Relaxed structures: I41/a BaAu2O4(110) on Pm-3m CsCl(110)

2 cells of BaAu2O4(110) on 4 of CsCl(110), with [1-1-1] along [1-11]; the film is strained by +4.2% and −2.7% in the plane and −1.0% along its normal. The learned potential PET-MAD placed the film on the substrate, for up to three pairs of terminations. DFT then relaxed up to 6 Å on each side of the interface, with the rest of the substrate held and the rest of the film rigid, and the same atoms of each slab alone.

The interface (32 Au, 16 Ba, 28 Cl, 28 Cs and 64 O atoms), relaxed in r2SCAN+rVV10:
168
Lattice="4.0925 5.7877 0 -12.2774 5.7877 0 0 0 51.2" pbc="T T F"
Cl -2.046 2.89 6.902
Cs -12.274 5.787 6.881
Cs -8.181 5.787 6.881
Cs -4.089 5.787 6.881
Cs 0.004 5.787 6.881
Cl -10.231 8.677 6.902
Cl -6.138 8.677 6.902
Cl -2.046 8.677 6.902
Cl -10.234 5.788 9.748
Cl -6.141 5.788 9.748
Cl -2.049 5.788 9.748
Cl 2.044 5.788 9.748
Cs -4.085 2.9 9.769
Cs 0.008 2.9 9.769
Cs -8.177 8.688 9.769
Cs -4.085 8.688 9.769
Cs 0 0 12.68
Cl -6.139 2.894 12.68
Cl -2.046 2.894 12.68
Cl 2.046 2.894 12.68
Cs -8.185 5.788 12.68
Cs -4.093 5.788 12.68
Cs 0 5.788 12.68
Cl -6.139 8.681 12.68
Cs -4.093 2.894 15.574
Cs 0 2.894 15.574
Cl -10.231 5.788 15.574
Cl -6.139 5.788 15.574
Cl -2.046 5.788 15.574
Cl 2.046 5.788 15.574
Cs -8.185 8.681 15.574
Cs -4.093 8.681 15.574
Cs 0 0 18.468
Cl -6.139 2.894 18.468
Cl -2.046 2.894 18.468
Cl 2.046 2.894 18.468
Cs -8.185 5.788 18.468
Cs -4.093 5.788 18.468
Cs 0 5.788 18.468
Cl -6.139 8.681 18.468
Cs -8.124 8.695 21.184
Cs -0.016 2.954 21.336
Cl 2.068 5.783 21.317
Cl -6.236 5.774 21.364
Cl -10.268 5.924 21.378
Cs -4.079 8.62 21.4
Cs -4.146 2.869 21.49
Cl -2.078 5.729 21.456
Cl -6.112 8.96 24.033
Cs -8.418 11.149 24.171
Cs -8.325 6.423 24.384
Cl 1.313 3.4 24.589
Cl -4.793 2.554 24.774
Cs -1.605 5.16 24.977
Cl -1.554 2.046 25.633
Cs -3.895 7.743 25.989
Au 0.658 2.028 26.461
O -7.723 4.758 26.509
Au -5.886 4.844 26.975
O -9.785 7.751 27.156
O -3.965 4.839 27.379
O 0.174 0.553 27.595
Ba -3.752 2.092 27.844
Ba -9.904 5.007 27.919
O -1.486 5.835 28.154
O -7.519 8.678 28.232
O 1.235 5.58 28.461
O -4.813 8.403 28.621
Au -0.256 4.421 28.903
Au -9.394 8.741 28.859
Au -3.311 5.832 28.967
Au -6.364 7.274 29.026
O -1.833 3.219 29.444
O -7.952 6.099 29.519
O 0.986 3.001 29.564
O -5.164 5.831 29.751
Ba -0.786 0.742 29.979
Ba -6.955 3.665 30.095
O -4.39 2.584 30.428
O -10.529 5.48 30.476
O -2.664 6.82 30.585
O -8.826 9.676 30.557
Au -2.821 3.647 31.161
Au -8.958 6.539 31.194
Au -0.768 6.547 31.183
Au -6.923 9.437 31.191
O 1.129 6.285 31.787
O -5.015 9.182 31.793
O -1.254 4.713 31.901
O -7.396 7.607 31.922
Ba 1.269 3.627 32.238
Ba -4.864 6.538 32.309
O -0.448 1.45 32.656
O -6.587 4.344 32.656
O -3.818 4.085 32.874
O -9.957 6.979 32.874
Au -2.314 1.476 33.415
Au -5.386 2.922 33.415
Au -8.453 4.37 33.415
Au -11.524 5.816 33.415
O 3.277 4.657 33.959
O -2.862 7.55 33.959
O -0.088 7.289 34.171
O -6.226 10.183 34.171
Ba -1.807 5.101 34.553
Ba -7.946 7.994 34.553
O 0.72 4.03 34.931
O -5.418 6.924 34.931
O -1.666 2.45 35.062
O -7.805 5.343 35.062
Au 0.244 2.199 35.662
Au -5.895 5.093 35.662
Au 2.287 5.095 35.665
Au -3.851 7.989 35.665
O -3.987 4.84 36.267
O -10.126 7.734 36.267
O -0.235 0.368 36.4
O -6.374 3.262 36.4
Ba -3.844 2.19 36.776
Ba -9.983 5.084 36.776
O -1.472 5.791 37.154
O -7.61 8.685 37.154
O 1.297 5.532 37.372
O -4.841 8.426 37.372
Au -0.27 4.37 37.913
Au -3.337 5.817 37.913
Au -6.409 7.263 37.913
Au -9.476 8.711 37.913
O -1.839 3.21 38.456
O -7.978 6.103 38.456
O 0.935 2.949 38.669
O -5.203 5.842 38.669
Ba -0.784 0.76 39.051
Ba -6.923 3.654 39.051
O -4.403 2.557 39.414
O -10.542 5.45 39.414
O -2.713 6.77 39.575
O -8.852 9.664 39.575
Au -0.791 6.498 40.113
Au -6.929 9.392 40.113
Au -2.831 3.613 40.17
Au -8.97 6.507 40.17
O 1.138 6.253 40.567
O -5.001 9.146 40.567
O -1.283 4.691 40.932
O -7.422 7.585 40.932
Ba 1.343 3.554 41.382
Ba -4.796 6.448 41.382
O -0.41 1.409 41.661
O -6.549 4.303 41.661
O -3.802 3.977 41.905
O -9.941 6.87 41.905
Au -2.346 1.412 42.254
Au -8.485 4.305 42.254
Au -5.381 2.814 42.422
Au -11.519 5.708 42.422
O -0.128 7.075 42.964
O -6.266 9.968 42.964
O -2.749 7.383 43.133
O -8.888 10.277 43.133
Ba -1.574 4.699 43.638
Ba -7.713 7.592 43.638
O -1.719 1.791 44.148
O 0.852 4.046 44.058
O -7.858 4.685 44.148
O -5.287 6.939 44.058
Au 2.085 5.543 44.288
Au -4.053 8.437 44.288

The strained slab of I41/a BaAu2O4(110) alone (32 Au, 16 Ba and 64 O atoms), relaxed in r2SCAN+rVV10:
112
Lattice="4.0925 5.7877 0 -12.2774 5.7877 0 0 0 32" pbc="T T F"
O -1.449 1.605 7.229
O -7.587 4.505 7.225
Au 0.341 1.839 7.618
Au -5.797 4.736 7.616
O -3.939 4.789 8.077
O -10.078 7.683 8.077
Ba -3.678 2.01 8.402
Ba -9.815 4.903 8.401
O -1.446 5.82 8.916
O -7.585 8.714 8.915
O 1.291 5.563 9.337
O -4.847 8.456 9.336
Au -3.304 5.837 9.616
Au -9.443 8.731 9.615
Au -0.251 4.407 9.654
Au -6.39 7.301 9.653
O -1.83 3.202 10.126
O -7.969 6.096 10.126
O 0.962 2.971 10.357
O -5.177 5.864 10.358
Ba -0.8 0.766 10.716
Ba -6.939 3.66 10.717
O -4.373 2.569 11.049
O -10.511 5.462 11.049
O -2.675 6.828 11.232
O -8.814 9.722 11.232
Au -2.83 3.641 11.815
Au -8.969 6.535 11.815
Au -0.776 6.553 11.831
Au -6.914 9.447 11.831
O 1.126 6.286 12.435
O -5.012 9.18 12.435
O -1.274 4.722 12.567
O -7.413 7.616 12.567
Ba 1.264 3.638 12.947
Ba -4.875 6.532 12.947
O -0.455 1.439 13.306
O -6.593 4.333 13.306
O -3.825 4.074 13.525
O -9.963 6.967 13.525
Au -2.32 1.465 14.066
Au -5.392 2.911 14.066
Au -8.459 4.359 14.066
Au -11.531 5.805 14.066
O 3.271 4.645 14.609
O -2.868 7.539 14.609
O -0.094 7.278 14.822
O -6.233 10.172 14.822
Ba -1.813 5.089 15.203
Ba -7.952 7.983 15.203
O 0.714 4.019 15.581
O -5.425 6.913 15.581
O -1.672 2.438 15.712
O -7.811 5.332 15.712
Au 0.238 2.188 16.313
Au -5.901 5.081 16.313
Au 2.281 5.084 16.316
Au -3.858 7.978 16.316
O -3.993 4.829 16.918
O -10.132 7.723 16.918
O -0.241 0.357 17.05
O -6.38 3.251 17.05
Ba -3.85 2.179 17.427
Ba -9.989 5.073 17.427
O -1.478 5.78 17.804
O -7.617 8.674 17.804
O 1.291 5.52 18.023
O -4.848 8.414 18.023
Au -0.276 4.358 18.564
Au -3.343 5.806 18.564
Au -6.415 7.252 18.564
Au -9.482 8.7 18.564
O -1.845 3.198 19.107
O -7.984 6.092 19.107
O 0.929 2.937 19.32
O -5.21 5.831 19.32
Ba -0.79 0.749 19.701
Ba -6.929 3.642 19.701
O -4.41 2.545 20.064
O -10.548 5.439 20.064
O -2.72 6.759 20.225
O -8.858 9.652 20.225
Au -2.837 3.602 20.821
Au -8.976 6.495 20.821
Au -0.797 6.487 20.764
Au -6.936 9.381 20.764
O 1.132 6.241 21.217
O -5.007 9.135 21.217
O -1.289 4.68 21.583
O -7.428 7.574 21.583
Ba 1.336 3.543 22.033
Ba -4.802 6.437 22.033
O -0.417 1.398 22.312
O -6.556 4.292 22.312
O -3.809 3.965 22.555
O -9.947 6.859 22.555
Au -2.353 1.4 22.904
Au -8.491 4.294 22.904
Au -5.387 2.803 23.073
Au -11.526 5.697 23.073
O -0.134 7.063 23.615
O -6.273 9.957 23.615
O -2.755 7.372 23.784
O -8.894 10.266 23.784
Ba -1.581 4.687 24.289
Ba -7.719 7.581 24.289
O 0.846 4.034 24.708
O -5.293 6.928 24.708
O -1.725 1.78 24.798
O -7.864 4.674 24.798
Au 2.079 5.532 24.939
Au -4.06 8.426 24.939
